Relaxed surfaces of NbReO6 (P21)

Miller indices refer to the conventional cell with roughly a = 5.2 Å, b = 5.4 Å, c = 7.6 Å, beta = 90.2°. A slab's termination, or an adsorbate's site, needn't be the most stable one. Unless it was free, the lattice is the bulk crystal's, which may come from another functional.

A (001) slab (4 Nb, 24 O and 4 Re atoms), relaxed in r2SCAN+rVV10:
32
Lattice="5.079 0 0 0 5.2566 0 0 0 30.271" pbc="T T F"
O 1.614 2.614 7.238
O 4.86 1.542 8.876
Re 1.199 2.675 8.867
O 0.165 4.163 8.871
O 2.266 1.187 9.446
O 2.666 3.723 9.454
Nb 3.755 0.036 9.677
O 0.762 2.723 11.071
O 4.16 0.114 11.38
Nb 1.164 2.642 12.785
O 2.184 1.01 12.884
O 2.672 3.781 12.876
Re 3.672 0.031 13.498
O 4.647 1.535 13.528
O 0.028 4.199 13.521
O 1.578 2.568 15.123
O 3.205 5.196 15.148
O 0.136 4.163 16.743
O 4.755 1.57 16.75
Re 1.111 2.659 16.773
O 2.111 1.153 17.395
O 2.599 3.638 17.387
Nb 3.619 0.014 17.486
O 0.623 2.743 18.891
O 4.021 0.095 19.2
Nb 1.028 2.664 20.594
O 2.117 1.095 20.817
O 2.517 3.815 20.825
Re 3.584 0.047 21.404
O 4.618 1.534 21.4
O 5.002 4.17 21.395
O 3.169 5.242 23.033

A (001) slab (6 Nb, 36 O and 6 Re atoms), relaxed in r2SCAN+rVV10 with the first 18 atoms held:
48
Lattice="5.079 0 0 0 5.2566 0 0 0 38.0135" pbc="T T F"
O 1.588 2.575 15.133
O 3.195 5.203 15.138
O 4.733 1.592 16.715
O 0.133 4.181 16.716
Re 1.091 2.668 16.781
Nb 3.601 0.02 17.432
O 2.093 1.156 17.387
O 2.593 3.65 17.386
O 0.618 2.745 18.874
O 4.067 0.117 19.139
O 2.092 1.022 20.628
Nb 1.084 2.648 20.582
O 2.591 3.785 20.627
Re 3.594 0.04 21.233
O 4.552 1.553 21.298
O 5.031 4.22 21.298
O 1.489 2.575 22.875
O 3.097 5.203 22.881
O 1.618 2.618 7.244
O 4.862 1.547 8.879
Re 1.202 2.679 8.872
O 0.168 4.167 8.874
O 2.269 1.191 9.452
O 2.669 3.727 9.459
Nb 3.758 0.04 9.68
O 0.764 2.729 11.078
O 4.17 0.12 11.38
Nb 1.171 2.648 12.792
O 2.19 1.015 12.876
O 2.679 3.786 12.87
Re 3.676 0.036 13.491
O 4.651 1.539 13.528
O 0.032 4.206 13.524
O 4.652 1.577 24.49
Re 1.008 2.664 24.523
O 0.034 4.168 24.485
O 2.005 1.158 25.144
O 2.495 3.643 25.138
Nb 3.514 0.019 25.221
O 0.515 2.748 26.633
O 3.92 0.1 26.935
Nb 0.927 2.669 28.334
O 2.015 1.099 28.555
O 2.416 3.819 28.562
Re 3.482 0.051 29.142
O 4.517 1.539 29.14
O 4.901 4.175 29.134
O 3.067 5.246 30.77
